Relaxed crystal structures

Ge3Si2O(PO4)6 (P-31c), relaxed in r2SCAN:
{"group": "P-31c", "cell": {"a": 7.981, "c": 16.495}, "sites": [["Ge", "2c", "1/3", "2/3", 0.25], ["Ge", "4f", "1/3", "2/3", 0.5241], ["Si", "4e", 0, 0, 0.1531], ["P", "12i", 0.0475, 0.3855, 0.3922], ["O", "2a", 0, 0, 0.25], ["O", "12i", 0.0463, 0.2069, 0.8828], ["O", "12i", 0.1155, 0.5405, 0.9105], ["O", "12i", 0.1373, 0.4717, 0.311], ["O", "12i", 0.1988, 0.4445, 0.4592]]}

TaO(PO4) (P4/nmm), relaxed in PBE0:
{"group": "P4/nmm", "origin": 2, "cell": {"a": 6.454, "c": 4.01}, "sites": [["Ta", "2c", 0.25, 0.25, 0.2668], ["P", "2a", 0.75, 0.25, 0], ["O", "2c", 0.25, 0.25, 0.7156], ["O", "8i", 0.25, 0.5553, 0.2154]]}

BPO4 (Pa-3), relaxed in r2SCAN:
{"group": "Pa-3", "cell": {"a": 7.715}, "sites": [["P", "8c", 0.1424, 0.1424, 0.1424], ["B", "8c", 0.3611, 0.3611, 0.3611], ["O", "8c", 0.2544, 0.2544, 0.2544], ["O", "24d", 0.2531, 0.0609, 0.9982]]}
